Relaxed structures: C2/c YNbO4(010) on P-1 HfZrO4(001) [baddeleyite (001)]

1 cell of YNbO4(010) on 1 of HfZrO4(001), with [001] along [100]; the film is strained by +3.7% and −4.1% in the plane and +0.5% along its normal. The learned potential PET-MAD placed the film on the substrate, for up to three pairs of terminations. DFT then relaxed up to 6 Å on each side of the interface, with the rest of the substrate held and the rest of the film rigid, and the same atoms of each slab alone.

The interface (8 Hf, 8 Nb, 64 O, 8 Y and 8 Zr atoms), relaxed in r2SCAN+rVV10:
96
Lattice="5.1182 0 0 0.0125 5.1936 0 0 0 56" pbc="T T F"
O 2.811 3.72 6.894
O 5.106 1.075 7.237
Zr 1.569 5.01 7.791
Hf 3.939 2.479 8.072
O 0.357 3.677 8.553
O 2.361 1.356 8.96
O 2.75 3.999 9.465
O 4.689 1.725 10.001
Hf 1.266 2.856 10.376
Zr 3.507 0.26 10.757
O 0.067 4.308 11.121
O 1.918 1.36 11.717
O 2.393 3.861 12.027
O 4.216 0.894 12.713
Zr 0.838 4.999 12.988
Hf 3.048 2.41 13.416
O 4.775 3.48 13.693
O 1.483 1.296 14.396
O 1.979 3.943 14.612
O 3.805 1.758 15.316
Hf 0.415 2.828 15.593
Zr 2.624 0.239 16.021
O 4.364 4.344 16.296
O 1.045 1.368 17.008
O 1.555 3.859 17.224
O 3.354 0.883 17.936
Zr 5.094 4.988 18.212
Hf 2.185 2.399 18.64
O 3.913 3.469 18.917
O 0.621 1.284 19.62
O 1.117 3.932 19.836
O 2.943 1.747 20.54
Hf 4.67 2.817 20.817
Zr 1.762 0.228 21.245
O 3.502 4.333 21.52
O 0.193 1.362 22.228
O 0.688 3.866 22.48
O 2.533 0.925 23.106
Zr 4.225 4.982 23.456
Hf 1.329 2.373 23.863
O 3.005 3.536 24.233
O 4.918 1.261 24.829
O 0.234 3.895 25.141
O 2.187 1.587 25.651
Hf 3.776 2.802 26.113
Zr 0.946 0.212 26.468
O 2.55 4.157 26.973
O 4.551 1.334 27.431
O 5.015 3.809 27.81
O 1.868 1.289 28.187
Y 3.422 5.044 28.937
Nb 0.669 2.446 28.998
O 1.849 3.613 29.862
O 4.951 1.126 30.08
O 4.426 3.593 30.565
O 2.49 0.973 30.782
Nb 3.489 2.283 31.626
Y 0.895 4.902 31.698
O 2.198 3.209 32.614
O 4.74 1.411 32.698
O 2.19 0.605 33.453
O 4.748 4.009 33.454
Y 0.909 2.307 34.408
Nb 3.475 4.904 34.484
O 4.438 1.006 35.435
O 2.499 3.607 35.435
O 1.879 1.006 36.16
O 5.057 3.609 36.159
Nb 0.915 4.904 37.111
Y 3.468 2.307 37.187
O 4.747 0.604 38.14
O 2.19 4.01 38.14
O 2.183 1.412 38.946
O 4.756 3.202 38.945
Y 3.475 4.904 39.9
Nb 0.91 2.307 39.977
O 5.052 1.011 40.927
O 1.885 3.603 40.927
O 2.492 1.012 41.652
O 4.444 3.602 41.652
Nb 3.468 2.307 42.603
Y 0.915 4.904 42.679
O 4.743 1.414 43.632
O 2.194 3.201 43.632
O 2.175 0.613 44.444
O 4.764 4.001 44.447
Y 0.91 2.307 45.409
Nb 3.475 4.905 45.448
O 4.452 0.99 46.395
O 2.491 3.62 46.394
O 1.93 1.043 47.202
O 5.01 3.57 47.207
Y 3.467 2.308 48.123
Nb 0.914 4.906 48.109
O 4.863 0.741 49.096
O 2.075 3.885 49.096

The strained slab of C2/c YNbO4(010) alone (8 Nb, 32 O and 8 Y atoms), relaxed in r2SCAN+rVV10:
48
Lattice="5.1182 0 0 0.0125 5.1936 0 0 0 34.56" pbc="T T F"
O 2.059 1.294 6.745
O 4.882 3.329 6.745
Nb 0.911 2.311 7.744
Y 3.475 4.907 7.694
O 4.984 0.976 8.633
O 1.956 3.644 8.636
O 2.464 1.039 9.431
O 4.476 3.582 9.43
Nb 3.469 2.312 10.377
Y 0.916 4.908 10.419
O 4.748 1.402 11.385
O 2.19 3.22 11.386
O 2.19 0.609 12.19
O 4.747 4.013 12.19
Y 0.909 2.311 13.144
Nb 3.474 4.908 13.221
O 4.437 1.01 14.171
O 2.498 3.612 14.171
O 1.878 1.01 14.896
O 5.057 3.613 14.896
Nb 0.914 4.908 15.847
Y 3.467 2.311 15.923
O 4.746 0.608 16.876
O 2.19 4.014 16.876
O 2.182 1.416 17.682
O 4.755 3.206 17.682
Y 3.474 4.908 18.636
Nb 0.909 2.311 18.713
O 5.051 1.015 19.663
O 1.884 3.607 19.663
O 2.491 1.016 20.388
O 4.443 3.606 20.389
Nb 3.467 2.311 21.34
Y 0.915 4.908 21.416
O 4.742 1.417 22.368
O 2.194 3.205 22.368
O 2.174 0.617 23.18
O 4.763 4.005 23.183
Y 0.91 2.311 24.146
Nb 3.474 4.909 24.185
O 4.451 0.994 25.132
O 2.49 3.624 25.13
O 1.929 1.047 25.939
O 5.009 3.574 25.944
Nb 0.913 4.91 26.845
Y 3.466 2.312 26.859
O 4.863 0.745 27.832
O 2.074 3.889 27.832

The interface (8 Hf, 8 Nb, 64 O, 8 Y and 8 Zr atoms), relaxed in r2SCAN+rVV10:
96
Lattice="5.1182 0 0 0.0125 5.1936 0 0 0 56" pbc="T T F"
O 3.239 4.133 6.691
O 0.469 1.612 7.011
Hf 2.005 2.866 7.615
Zr 4.379 0.219 7.819
O 0.769 4.178 8.355
O 2.803 1.336 8.751
O 3.156 3.843 9.273
O 5.11 0.973 9.79
Zr 1.675 5.004 10.184
Hf 3.931 2.415 10.567
O 0.477 3.546 10.931
O 2.356 1.329 11.517
O 2.816 3.974 11.834
O 4.668 1.769 12.505
Hf 1.277 2.839 12.783
Zr 3.487 0.25 13.21
O 0.108 4.355 13.486
O 1.907 1.379 14.198
O 2.418 3.871 14.414
O 4.216 0.894 15.126
Zr 0.838 4.999 15.401
Hf 3.048 2.41 15.829
O 4.775 3.48 16.106
O 1.483 1.296 16.81
O 1.979 3.943 17.026
O 3.805 1.758 17.729
Hf 0.415 2.828 18.006
Zr 2.624 0.239 18.434
O 4.364 4.344 18.709
O 1.045 1.368 19.422
O 1.555 3.859 19.638
O 3.354 0.883 20.35
Zr 5.094 4.988 20.625
Hf 2.185 2.399 21.053
O 3.913 3.469 21.33
O 0.627 1.283 22.03
O 1.1 3.931 22.306
O 2.981 1.694 22.895
Hf 4.657 2.814 23.257
Zr 1.747 0.274 23.668
O 3.447 4.277 23.961
O 0.233 1.39 24.622
O 0.705 3.859 25.064
O 2.623 1.145 25.457
Zr 4.181 5.031 25.809
Hf 1.375 2.349 26.422
O 3.076 3.863 26.953
O 0.016 0.926 27.217
O 2.452 1.497 28.242
O 0.538 3.407 28.182
Y 4.027 5.026 28.981
Nb 1.455 2.43 29.483
O 0.306 1.092 30.24
O 2.573 3.791 30.229
O 5.106 3.641 30.848
O 2.888 1.244 30.873
Nb 4.005 2.442 31.819
Y 1.448 5.036 31.92
O 0.13 1.539 32.882
O 2.761 3.349 32.88
O 2.725 0.74 33.658
O 0.164 4.144 33.658
Y 1.444 2.442 34.612
Nb 4.01 5.038 34.689
O 4.972 1.141 35.639
O 3.034 3.742 35.639
O 2.413 1.14 36.364
O 0.474 3.744 36.364
Nb 1.45 5.039 37.315
Y 4.003 2.442 37.392
O 0.163 0.739 38.344
O 2.725 4.145 38.344
O 2.717 1.547 39.151
O 0.172 3.337 39.15
Y 4.009 5.039 40.105
Nb 1.444 2.442 40.181
O 0.468 1.146 41.132
O 2.419 3.738 41.131
O 3.026 1.147 41.856
O 4.979 3.737 41.857
Nb 4.002 2.442 42.808
Y 1.45 5.039 42.884
O 0.159 1.548 43.837
O 2.729 3.336 43.837
O 2.709 0.748 44.648
O 0.18 4.136 44.651
Y 1.445 2.442 45.614
Nb 4.009 5.04 45.653
O 4.986 1.125 46.6
O 3.025 3.755 46.598
O 2.465 1.178 47.407
O 0.426 3.704 47.412
Y 4.002 2.443 48.327
Nb 1.448 5.041 48.313
O 0.279 0.876 49.3
O 2.609 4.02 49.3
